Relaxed surfaces of Ti8ON4 (P-4m2)

Miller indices refer to the conventional cell with roughly a = 4.2 Å, c = 8.6 Å. A slab's termination, or an adsorbate's site, needn't be the most stable one. Unless it was free, the lattice is the bulk crystal's, which may come from another functional.

A (001) slab (8 N, 2 O and 16 Ti atoms), relaxed in r2SCAN with the first 13 atoms held:
26
Lattice="4.1902 0 0 0 4.1902 0 0 0 29.7179" pbc="T T F"
Ti 0 0 11.618
N 2.095 0 11.617
Ti 2.095 2.095 11.558
Ti 2.095 0 13.641
O 0 0 13.744
Ti 0 2.095 13.848
Ti 0 0 15.87
N 0 2.095 15.872
Ti 2.095 2.095 15.93
Ti 0 2.095 17.868
N 0 0 18.004
N 2.095 2.095 18.004
Ti 2.095 0 18.141
N 0 2.095 7.241
Ti 0 0 7.48
Ti 2.095 2.095 7.476
Ti 0 2.095 9.405
N 0 0 9.482
N 2.095 2.095 9.478
Ti 2.095 0 9.622
N 2.095 0 20.099
Ti 2.095 2.095 20.13
Ti 0 0 20.157
Ti 2.095 0 22.069
Ti 0 2.095 22.12
O 0 0 22.406

A (100) slab (12 N, 3 O and 24 Ti atoms), relaxed in r2SCAN with the first 13 atoms held:
39
Lattice="4.1902 0 0 0 8.52 0 0 0 25.1754" pbc="T T F"
Ti 2.095 2.186 11.54
N 2.095 4.26 11.54
Ti 0 4.397 11.54
Ti 2.095 6.334 11.54
N 0 6.392 11.54
Ti 0 8.416 11.54
O 0 0 13.635
Ti 2.095 0.104 13.635
Ti 0 2.126 13.635
N 2.095 2.128 13.635
Ti 2.095 4.123 13.635
N 0 4.26 13.635
Ti 0 6.394 13.635
N 2.095 4.193 7.216
N 0 6.363 7.216
Ti 2.095 2.159 7.442
Ti 2.095 6.243 7.395
Ti 0 4.37 7.463
Ti 0 8.364 7.47
Ti 2.095 0.061 9.401
Ti 0 2.127 9.413
Ti 2.095 4.161 9.433
N 2.095 2.121 9.474
N 0 4.256 9.466
Ti 0 6.377 9.453
O 0 8.517 9.491
Ti 2.095 2.182 15.744
N 2.095 4.26 15.714
Ti 0 4.389 15.724
Ti 2.095 6.344 15.743
N 0 6.42 15.7
Ti 0 8.469 15.737
Ti 2.095 0.212 17.66
Ti 2.095 4.167 17.719
Ti 0 6.414 17.706
Ti 0 2.191 17.759
O 0 0.025 17.926
N 2.095 2.193 17.959
N 0 4.351 17.95

A (201) slab (20 N, 5 O and 40 Ti atoms), relaxed in r2SCAN with the first 22 atoms held:
65
Lattice="4.1902 0 0 0 17.5477 0 0 0 24.8476" pbc="T T F"
N 0 5.707 10.911
Ti 2.095 5.65 10.897
Ti 0 14.483 10.911
Ti 0 7.673 11.394
O 0 16.547 11.419
Ti 2.095 16.648 11.444
Ti 0 1.064 11.927
N 2.095 1.066 11.927
Ti 2.095 9.896 11.941
Ti 2.095 3.004 12.404
N 0 3.136 12.436
N 2.095 11.91 12.436
Ti 0 12.043 12.469
Ti 0 5.209 12.946
Ti 2.095 13.924 12.931
N 0 13.981 12.945
Ti 0 15.946 13.429
O 0 7.273 13.453
Ti 2.095 7.374 13.478
Ti 2.095 0.622 13.975
Ti 0 9.337 13.961
N 2.095 9.339 13.961
O 0 0.239 7.33
Ti 2.095 0.31 7.542
N 2.095 2.229 7.776
Ti 2.095 11.053 7.917
Ti 0 2.192 7.958
N 2.095 12.941 8.244
N 0 4.288 8.261
Ti 2.095 4.082 8.452
Ti 0 13.01 8.537
N 0 14.979 8.817
Ti 2.095 14.878 8.869
Ti 0 6.188 8.971
O 0 8.228 9.326
Ti 0 16.954 9.251
Ti 2.095 8.336 9.514
N 2.095 10.334 9.817
Ti 2.095 1.646 9.9
Ti 0 10.282 9.886
N 2.095 3.646 10.418
Ti 0 3.761 10.446
Ti 2.095 12.296 10.371
N 0 12.419 10.429
N 2.095 2.645 14.45
N 0 11.4 14.447
Ti 0 2.769 14.474
Ti 2.095 11.287 14.456
Ti 0 13.448 14.965
Ti 2.095 4.649 15.052
N 0 4.736 15.055
Ti 0 6.741 15.375
O 0 15.567 15.508
Ti 2.095 15.687 15.565
Ti 2.095 8.864 15.934
Ti 0 0.13 16
N 2.095 0.077 16.068
Ti 2.095 2.027 16.348
Ti 0 10.983 16.418
N 0 2.119 16.635
N 2.095 10.765 16.605
Ti 0 4.041 16.943
Ti 2.095 12.803 16.896
N 0 12.842 17.11
Ti 0 14.738 17.341
